Relaxed structures from a DFT study of PF3 adsorbed on Mo(110) precovered with 3.4 I per nm²

They can include metastable forms and reference structures, such as a clean host or a free molecule. Learned potentials proposed many of the starting structures, and made any amorphous part.

A slab (I6Mo100), relaxed in rev-vdW-DF2 with the first 50 atoms held:
106
Lattice="13.6343 0 0 -4.5448 12.8545 0 0 0 22.5" pbc="T T F"
Mo 0 0 6
Mo 2.727 0 6
Mo 5.454 0 6
Mo 8.181 0 6
Mo 10.907 0 6
Mo -0.909 2.571 6
Mo 1.818 2.571 6
Mo 4.545 2.571 6
Mo 7.272 2.571 6
Mo 9.998 2.571 6
Mo -1.818 5.142 6
Mo 0.909 5.142 6
Mo 3.636 5.142 6
Mo 6.363 5.142 6
Mo 9.089 5.142 6
Mo -2.727 7.713 6
Mo 0 7.713 6
Mo 2.727 7.713 6
Mo 5.454 7.713 6
Mo 8.181 7.713 6
Mo -3.636 10.284 6
Mo -0.909 10.284 6
Mo 1.818 10.284 6
Mo 4.545 10.284 6
Mo 7.272 10.284 6
Mo 0.909 1.286 8.226
Mo 3.636 1.286 8.226
Mo 6.363 1.286 8.226
Mo 9.089 1.286 8.226
Mo 11.816 1.286 8.226
Mo 0 3.856 8.226
Mo 2.727 3.856 8.226
Mo 5.454 3.856 8.226
Mo 8.181 3.856 8.226
Mo 10.907 3.856 8.226
Mo -0.909 6.427 8.226
Mo 1.818 6.427 8.226
Mo 4.545 6.427 8.226
Mo 7.272 6.427 8.226
Mo 9.999 6.427 8.226
Mo -1.818 8.998 8.226
Mo 0.909 8.998 8.226
Mo 3.636 8.998 8.226
Mo 6.363 8.998 8.226
Mo 9.089 8.998 8.226
Mo -2.727 11.569 8.226
Mo 0 11.569 8.226
Mo 2.727 11.569 8.226
Mo 5.454 11.569 8.226
Mo 8.181 11.569 8.226
Mo 7.266 2.575 10.414
Mo 3.641 5.138 10.414
Mo -2.717 7.723 10.439
Mo -0.915 10.271 10.439
Mo 7.278 10.297 10.439
Mo 9.08 12.844 10.439
Mo 5.448 0.004 10.454
Mo 8.18 -0.001 10.469
Mo 10.907 0.001 10.458
Mo -0.891 2.579 10.45
Mo 1.824 2.567 10.454
Mo 4.547 2.575 10.462
Mo 9.999 2.572 10.469
Mo 0.908 5.141 10.469
Mo 6.36 5.138 10.462
Mo 9.084 5.146 10.454
Mo 11.799 5.133 10.45
Mo 0.001 7.712 10.458
Mo 2.728 7.714 10.469
Mo 5.459 7.709 10.454
Mo 8.182 7.715 10.464
Mo -3.636 10.284 10.454
Mo 1.82 10.303 10.45
Mo 4.543 10.264 10.45
Mo -1.819 12.853 10.464
Mo 0.914 1.263 12.621
Mo 3.634 1.282 12.596
Mo 6.352 1.292 12.606
Mo 9.037 1.323 12.604
Mo 11.821 1.264 12.606
Mo 2.737 3.849 12.606
Mo 10.956 3.83 12.621
Mo -0.049 3.883 12.621
Mo 5.454 3.857 12.584
Mo 8.171 3.864 12.606
Mo -0.913 6.45 12.606
Mo 1.871 6.39 12.604
Mo 4.555 6.421 12.606
Mo 7.274 6.431 12.596
Mo 9.994 6.45 12.621
Mo -1.865 9.032 12.592
Mo 0.887 8.995 12.606
Mo 3.595 9.036 12.621
Mo 6.386 9.002 12.621
Mo 9.082 8.988 12.592
Mo 2.768 11.532 12.621
Mo 8.228 11.536 12.592
Mo -2.719 11.58 12.592
Mo -0.023 11.566 12.621
Mo 5.476 11.572 12.606
I 10.393 0.364 14.926
I 1.326 2.92 14.926
I 9.582 4.793 14.926
I 0.515 7.349 14.926
I 4.961 8.061 14.926
I 1.402 12.507 14.926

A slab (I6Mo100), relaxed in rev-vdW-DF2 with the first 50 atoms held:
106
Lattice="13.6343 0 0 -4.5448 12.8545 0 0 0 22.5" pbc="T T F"
Mo 0 0 6
Mo 2.727 0 6
Mo 5.454 0 6
Mo 8.181 0 6
Mo 10.907 0 6
Mo -0.909 2.571 6
Mo 1.818 2.571 6
Mo 4.545 2.571 6
Mo 7.272 2.571 6
Mo 9.998 2.571 6
Mo -1.818 5.142 6
Mo 0.909 5.142 6
Mo 3.636 5.142 6
Mo 6.363 5.142 6
Mo 9.089 5.142 6
Mo -2.727 7.713 6
Mo 0 7.713 6
Mo 2.727 7.713 6
Mo 5.454 7.713 6
Mo 8.181 7.713 6
Mo -3.636 10.284 6
Mo -0.909 10.284 6
Mo 1.818 10.284 6
Mo 4.545 10.284 6
Mo 7.272 10.284 6
Mo 0.909 1.286 8.226
Mo 3.636 1.286 8.226
Mo 6.363 1.286 8.226
Mo 9.089 1.286 8.226
Mo 11.816 1.286 8.226
Mo 0 3.856 8.226
Mo 2.727 3.856 8.226
Mo 5.454 3.856 8.226
Mo 8.181 3.856 8.226
Mo 10.907 3.856 8.226
Mo -0.909 6.427 8.226
Mo 1.818 6.427 8.226
Mo 4.545 6.427 8.226
Mo 7.272 6.427 8.226
Mo 9.999 6.427 8.226
Mo -1.818 8.998 8.226
Mo 0.909 8.998 8.226
Mo 3.636 8.998 8.226
Mo 6.363 8.998 8.226
Mo 9.089 8.998 8.226
Mo -2.727 11.569 8.226
Mo 0 11.569 8.226
Mo 2.727 11.569 8.226
Mo 5.454 11.569 8.226
Mo 8.181 11.569 8.226
Mo -0.904 2.586 10.441
Mo 9.992 2.556 10.441
Mo 3.628 5.144 10.416
Mo 9.105 5.149 10.447
Mo 0.008 7.729 10.439
Mo 10.908 7.689 10.446
Mo 4.537 10.268 10.439
Mo 7.271 10.308 10.446
Mo 9.073 12.847 10.447
Mo 0.917 12.853 10.416
Mo 10.904 0.004 10.456
Mo 1.812 2.569 10.456
Mo 4.545 2.571 10.472
Mo 7.278 2.572 10.456
Mo -1.815 5.138 10.456
Mo 0.911 5.146 10.462
Mo 6.363 5.145 10.471
Mo 2.726 7.707 10.461
Mo 5.457 7.714 10.455
Mo 8.183 7.716 10.469
Mo -0.911 10.283 10.454
Mo 1.818 10.289 10.46
Mo 9.996 10.279 10.468
Mo 3.633 12.85 10.463
Mo -1.818 12.851 10.472
Mo 3.685 1.248 12.604
Mo 0.908 1.298 12.61
Mo 6.381 1.272 12.614
Mo 9.083 1.285 12.593
Mo 11.814 1.304 12.604
Mo 8.182 3.844 12.61
Mo 10.91 3.838 12.604
Mo 0.005 3.856 12.593
Mo 2.708 3.871 12.613
Mo 5.405 3.895 12.604
Mo -0.889 6.434 12.604
Mo 1.822 6.423 12.595
Mo 4.531 6.442 12.608
Mo 7.334 6.399 12.63
Mo 9.952 6.467 12.637
Mo -1.794 8.995 12.604
Mo 0.949 8.963 12.595
Mo 3.595 9.032 12.595
Mo 6.339 9.002 12.603
Mo 9.09 8.998 12.583
Mo 8.228 11.53 12.637
Mo -2.788 11.597 12.63
Mo 0.015 11.555 12.609
Mo 2.722 11.575 12.595
Mo 5.434 11.563 12.604
I 2.331 2.217 14.931
I 6.758 2.926 14.933
I 11.349 5.47 14.92
I 5.956 7.35 14.927
I -1.412 10.648 14.927
I 6.831 12.526 14.92

A slab (I6Mo100), relaxed in rev-vdW-DF2 with the first 50 atoms held:
106
Lattice="13.6343 0 0 -4.5448 12.8545 0 0 0 22.5" pbc="T T F"
Mo 0 0 6
Mo 2.727 0 6
Mo 5.454 0 6
Mo 8.181 0 6
Mo 10.907 0 6
Mo -0.909 2.571 6
Mo 1.818 2.571 6
Mo 4.545 2.571 6
Mo 7.272 2.571 6
Mo 9.998 2.571 6
Mo -1.818 5.142 6
Mo 0.909 5.142 6
Mo 3.636 5.142 6
Mo 6.363 5.142 6
Mo 9.089 5.142 6
Mo -2.727 7.713 6
Mo 0 7.713 6
Mo 2.727 7.713 6
Mo 5.454 7.713 6
Mo 8.181 7.713 6
Mo -3.636 10.284 6
Mo -0.909 10.284 6
Mo 1.818 10.284 6
Mo 4.545 10.284 6
Mo 7.272 10.284 6
Mo 0.909 1.286 8.226
Mo 3.636 1.286 8.226
Mo 6.363 1.286 8.226
Mo 9.089 1.286 8.226
Mo 11.816 1.286 8.226
Mo 0 3.856 8.226
Mo 2.727 3.856 8.226
Mo 5.454 3.856 8.226
Mo 8.181 3.856 8.226
Mo 10.907 3.856 8.226
Mo -0.909 6.427 8.226
Mo 1.818 6.427 8.226
Mo 4.545 6.427 8.226
Mo 7.272 6.427 8.226
Mo 9.999 6.427 8.226
Mo -1.818 8.998 8.226
Mo 0.909 8.998 8.226
Mo 3.636 8.998 8.226
Mo 6.363 8.998 8.226
Mo 9.089 8.998 8.226
Mo -2.727 11.569 8.226
Mo 0 11.569 8.226
Mo 2.727 11.569 8.226
Mo 5.454 11.569 8.226
Mo 8.181 11.569 8.226
Mo 8.193 0.013 10.439
Mo 4.549 2.565 10.417
Mo 12.721 2.577 10.417
Mo 9.077 5.13 10.438
Mo -0.012 7.702 10.441
Mo 2.728 7.731 10.447
Mo 8.204 7.72 10.446
Mo -0.897 10.294 10.441
Mo 4.522 10.276 10.446
Mo 9.997 10.266 10.447
Mo 5.457 0.004 10.462
Mo 13.631 -0.001 10.471
Mo 1.818 2.571 10.471
Mo 7.267 2.569 10.46
Mo 10.003 2.573 10.46
Mo 0.908 5.148 10.456
Mo 3.639 5.143 10.471
Mo 6.363 5.145 10.455
Mo 11.813 5.138 10.463
Mo -2.722 7.711 10.455
Mo 5.457 7.716 10.468
Mo 1.813 10.285 10.455
Mo 7.269 10.28 10.468
Mo -1.817 12.849 10.456
Mo 6.363 12.852 10.455
Mo 0.857 1.319 12.604
Mo 3.655 1.272 12.614
Mo 6.356 1.287 12.596
Mo 9.044 1.312 12.595
Mo 11.798 1.294 12.61
Mo 2.779 3.823 12.604
Mo 5.472 3.848 12.61
Mo 8.226 3.83 12.594
Mo -0.019 3.87 12.613
Mo 10.914 3.855 12.596
Mo -0.907 6.423 12.593
Mo 1.806 6.425 12.61
Mo 7.282 6.405 12.604
Mo 9.998 6.407 12.604
Mo 4.498 6.476 12.629
Mo -1.801 9.002 12.604
Mo 0.892 8.995 12.604
Mo 3.689 8.968 12.637
Mo 6.363 8.998 12.583
Mo 9.036 9.029 12.637
Mo 8.227 11.52 12.629
Mo -2.715 11.572 12.611
Mo -0.002 11.574 12.592
Mo 2.726 11.59 12.604
Mo 5.443 11.591 12.604
I 2.22 0.367 14.932
I 1.415 4.776 14.931
I 5.85 5.497 14.928
I 10.442 8.045 14.92
I 2.285 9.95 14.921
I 6.875 12.5 14.928

A slab (F3I6Mo100P), relaxed in rev-vdW-DF2 with the first 50 atoms held:
110
Lattice="13.6343 0 0 -4.5448 12.8545 0 0 0 22.5" pbc="T T F"
Mo 0 0 6
Mo 2.727 0 6
Mo 5.454 0 6
Mo 8.181 0 6
Mo 10.907 0 6
Mo -0.909 2.571 6
Mo 1.818 2.571 6
Mo 4.545 2.571 6
Mo 7.272 2.571 6
Mo 9.998 2.571 6
Mo -1.818 5.142 6
Mo 0.909 5.142 6
Mo 3.636 5.142 6
Mo 6.363 5.142 6
Mo 9.089 5.142 6
Mo -2.727 7.713 6
Mo 0 7.713 6
Mo 2.727 7.713 6
Mo 5.454 7.713 6
Mo 8.181 7.713 6
Mo -3.636 10.284 6
Mo -0.909 10.284 6
Mo 1.818 10.284 6
Mo 4.545 10.284 6
Mo 7.272 10.284 6
Mo 0.909 1.286 8.226
Mo 3.636 1.286 8.226
Mo 6.363 1.286 8.226
Mo 9.089 1.286 8.226
Mo 11.816 1.286 8.226
Mo 0 3.856 8.226
Mo 2.727 3.856 8.226
Mo 5.454 3.856 8.226
Mo 8.181 3.856 8.226
Mo 10.907 3.856 8.226
Mo -0.909 6.427 8.226
Mo 1.818 6.427 8.226
Mo 4.545 6.427 8.226
Mo 7.272 6.427 8.226
Mo 9.999 6.427 8.226
Mo -1.818 8.998 8.226
Mo 0.909 8.998 8.226
Mo 3.636 8.998 8.226
Mo 6.363 8.998 8.226
Mo 9.089 8.998 8.226
Mo -2.727 11.569 8.226
Mo 0 11.569 8.226
Mo 2.727 11.569 8.226
Mo 5.454 11.569 8.226
Mo 8.181 11.569 8.226
Mo 5.471 0.009 10.449
Mo 13.627 0.002 10.414
Mo 4.527 2.561 10.448
Mo 10.002 2.564 10.414
Mo 3.65 5.149 10.44
Mo 0.002 7.728 10.44
Mo 2.717 7.698 10.438
Mo 5.442 7.706 10.447
Mo 8.184 7.732 10.449
Mo 10.904 7.692 10.448
Mo 1.815 10.27 10.447
Mo 4.554 10.296 10.439
Mo 2.726 0.001 10.471
Mo 10.909 0.002 10.466
Mo 1.812 2.576 10.455
Mo 7.271 2.572 10.47
Mo 12.723 2.568 10.466
Mo -1.811 5.137 10.455
Mo 0.913 5.147 10.468
Mo 6.362 5.144 10.458
Mo 9.09 5.141 10.471
Mo -3.634 10.283 10.47
Mo -0.907 10.284 10.458
Mo 7.27 10.283 10.457
Mo 3.635 12.853 10.457
Mo 0.894 1.29 12.608
Mo 3.68 1.262 12.626
Mo 6.309 1.319 12.625
Mo 9.095 1.28 12.608
Mo 11.819 1.289 12.59
Mo 8.234 3.821 12.608
Mo 10.916 3.844 12.608
Mo 0.002 3.859 12.603
Mo 2.725 3.87 12.614
Mo 5.452 3.875 12.611
Mo -0.895 6.43 12.614
Mo 1.81 6.416 12.582
Mo 4.509 6.441 12.595
Mo 7.25 6.429 12.605
Mo 9.961 6.461 12.626
Mo -1.8 9.002 12.611
Mo 0.934 8.969 12.595
Mo 3.643 9.009 12.647
Mo 6.359 8.989 12.633
Mo 9.139 8.959 12.625
Mo 0.009 11.549 12.605
Mo -2.778 11.608 12.608
Mo 2.719 11.562 12.633
Mo 5.452 11.567 12.581
Mo 8.174 11.572 12.608
I 7.686 0.378 14.928
I 2.297 2.23 14.926
I 6.861 4.795 14.925
I 11.335 5.48 14.925
I 7.793 9.943 14.928
I -1.401 10.637 14.925
P 3.546 8.86 14.981
F 4.074 7.55 15.745
F 2.139 8.912 15.752
F 4.283 9.905 15.942

A slab (F3I6Mo100P), relaxed in rev-vdW-DF2 with the first 50 atoms held:
110
Lattice="13.6343 0 0 -4.5448 12.8545 0 0 0 22.5" pbc="T T F"
Mo 0 0 6
Mo 2.727 0 6
Mo 5.454 0 6
Mo 8.181 0 6
Mo 10.907 0 6
Mo -0.909 2.571 6
Mo 1.818 2.571 6
Mo 4.545 2.571 6
Mo 7.272 2.571 6
Mo 9.998 2.571 6
Mo -1.818 5.142 6
Mo 0.909 5.142 6
Mo 3.636 5.142 6
Mo 6.363 5.142 6
Mo 9.089 5.142 6
Mo -2.727 7.713 6
Mo 0 7.713 6
Mo 2.727 7.713 6
Mo 5.454 7.713 6
Mo 8.181 7.713 6
Mo -3.636 10.284 6
Mo -0.909 10.284 6
Mo 1.818 10.284 6
Mo 4.545 10.284 6
Mo 7.272 10.284 6
Mo 0.909 1.286 8.226
Mo 3.636 1.286 8.226
Mo 6.363 1.286 8.226
Mo 9.089 1.286 8.226
Mo 11.816 1.286 8.226
Mo 0 3.856 8.226
Mo 2.727 3.856 8.226
Mo 5.454 3.856 8.226
Mo 8.181 3.856 8.226
Mo 10.907 3.856 8.226
Mo -0.909 6.427 8.226
Mo 1.818 6.427 8.226
Mo 4.545 6.427 8.226
Mo 7.272 6.427 8.226
Mo 9.999 6.427 8.226
Mo -1.818 8.998 8.226
Mo 0.909 8.998 8.226
Mo 3.636 8.998 8.226
Mo 6.363 8.998 8.226
Mo 9.089 8.998 8.226
Mo -2.727 11.569 8.226
Mo 0 11.569 8.226
Mo 2.727 11.569 8.226
Mo 5.454 11.569 8.226
Mo 8.181 11.569 8.226
Mo 2.739 0.015 10.437
Mo 4.542 2.554 10.431
Mo 7.259 2.562 10.443
Mo 3.633 5.123 10.447
Mo 0.911 5.16 10.446
Mo 6.372 5.155 10.438
Mo -2.723 7.727 10.44
Mo 8.175 7.697 10.444
Mo 1.81 10.286 10.416
Mo 7.286 10.292 10.446
Mo 6.349 12.846 10.447
Mo 0.004 -0.001 10.472
Mo 8.18 0.004 10.455
Mo 1.81 2.576 10.463
Mo 10.004 2.586 10.452
Mo 12.719 2.571 10.462
Mo 9.095 5.138 10.462
Mo 11.806 5.133 10.451
Mo -0.005 7.714 10.456
Mo 2.729 7.713 10.473
Mo 5.453 7.712 10.462
Mo -3.632 10.282 10.457
Mo -0.908 10.29 10.467
Mo 4.542 10.286 10.47
Mo 0.916 12.844 10.46
Mo 0.97 1.257 12.627
Mo 3.632 1.281 12.577
Mo 6.326 1.297 12.597
Mo 9.069 1.286 12.596
Mo 11.82 1.296 12.609
Mo 8.171 3.842 12.616
Mo -0.016 3.86 12.602
Mo 2.723 3.858 12.591
Mo 5.448 3.85 12.65
Mo 10.918 3.851 12.635
Mo -0.911 6.443 12.6
Mo 1.866 6.385 12.621
Mo 4.537 6.42 12.641
Mo 7.265 6.423 12.585
Mo 10 6.451 12.603
Mo -1.814 9.002 12.594
Mo 0.893 9.007 12.615
Mo 3.58 9.042 12.609
Mo 6.355 8.989 12.605
Mo 9.099 8.985 12.611
Mo 5.501 11.545 12.625
Mo -2.709 11.578 12.626
Mo 0.002 11.563 12.593
Mo 2.711 11.582 12.614
Mo 8.131 11.599 12.622
I -0.394 2.224 14.933
I 9.513 4.873 14.935
I 0.513 7.353 14.934
I 4.956 8.09 14.928
I 9.511 10.621 14.921
I 4.122 12.511 14.926
P 5.273 3.65 14.975
F 5.808 2.345 15.743
F 3.842 3.662 15.702
F 5.963 4.697 15.971

A slab (F3I6Mo100P), relaxed in rev-vdW-DF2 with the first 50 atoms held:
110
Lattice="13.6343 0 0 -4.5448 12.8545 0 0 0 22.5" pbc="T T F"
Mo 0 0 6
Mo 2.727 0 6
Mo 5.454 0 6
Mo 8.181 0 6
Mo 10.907 0 6
Mo -0.909 2.571 6
Mo 1.818 2.571 6
Mo 4.545 2.571 6
Mo 7.272 2.571 6
Mo 9.998 2.571 6
Mo -1.818 5.142 6
Mo 0.909 5.142 6
Mo 3.636 5.142 6
Mo 6.363 5.142 6
Mo 9.089 5.142 6
Mo -2.727 7.713 6
Mo 0 7.713 6
Mo 2.727 7.713 6
Mo 5.454 7.713 6
Mo 8.181 7.713 6
Mo -3.636 10.284 6
Mo -0.909 10.284 6
Mo 1.818 10.284 6
Mo 4.545 10.284 6
Mo 7.272 10.284 6
Mo 0.909 1.286 8.226
Mo 3.636 1.286 8.226
Mo 6.363 1.286 8.226
Mo 9.089 1.286 8.226
Mo 11.816 1.286 8.226
Mo 0 3.856 8.226
Mo 2.727 3.856 8.226
Mo 5.454 3.856 8.226
Mo 8.181 3.856 8.226
Mo 10.907 3.856 8.226
Mo -0.909 6.427 8.226
Mo 1.818 6.427 8.226
Mo 4.545 6.427 8.226
Mo 7.272 6.427 8.226
Mo 9.999 6.427 8.226
Mo -1.818 8.998 8.226
Mo 0.909 8.998 8.226
Mo 3.636 8.998 8.226
Mo 6.363 8.998 8.226
Mo 9.089 8.998 8.226
Mo -2.727 11.569 8.226
Mo 0 11.569 8.226
Mo 2.727 11.569 8.226
Mo 5.454 11.569 8.226
Mo 8.181 11.569 8.226
Mo 5.471 0.009 10.45
Mo 4.525 2.558 10.447
Mo 10.003 2.566 10.414
Mo 3.658 5.145 10.44
Mo 0.001 7.727 10.441
Mo 2.716 7.696 10.442
Mo 5.442 7.705 10.446
Mo 8.185 7.731 10.449
Mo 10.903 7.693 10.447
Mo 1.814 10.27 10.446
Mo 4.554 10.297 10.439
Mo 9.089 12.848 10.413
Mo 2.726 -0.001 10.467
Mo 8.179 -0.001 10.459
Mo 10.911 0.004 10.468
Mo 1.806 2.58 10.453
Mo 7.271 2.574 10.472
Mo 12.724 2.57 10.472
Mo -1.81 5.137 10.457
Mo 0.911 5.145 10.475
Mo 6.364 5.143 10.458
Mo 9.091 5.141 10.469
Mo -3.633 10.284 10.47
Mo -0.909 10.281 10.458
Mo 7.269 10.282 10.456
Mo 0.919 1.271 12.595
Mo 3.67 1.266 12.594
Mo 6.31 1.317 12.624
Mo 9.089 1.28 12.61
Mo 11.804 1.283 12.584
Mo 8.233 3.82 12.606
Mo 10.922 3.84 12.606
Mo -0.006 3.868 12.649
Mo 2.757 3.855 12.61
Mo 5.435 3.866 12.629
Mo -0.892 6.425 12.611
Mo 1.812 6.429 12.577
Mo 4.513 6.44 12.593
Mo 7.251 6.426 12.602
Mo 9.965 6.46 12.624
Mo -1.803 9.006 12.608
Mo 0.929 8.976 12.595
Mo 3.644 9.004 12.647
Mo 6.358 8.989 12.631
Mo 9.138 8.96 12.625
Mo 0.011 11.547 12.601
Mo -2.776 11.621 12.625
Mo 2.722 11.557 12.634
Mo 5.45 11.563 12.584
Mo 8.175 11.569 12.605
I 7.693 0.367 14.93
I 1.436 2.839 14.931
I 6.856 4.798 14.921
I 11.335 5.478 14.924
I 7.782 9.949 14.928
I -1.403 10.65 14.929
P 3.526 8.827 14.976
F 4.058 7.513 15.734
F 2.11 8.857 15.735
F 4.246 9.865 15.958
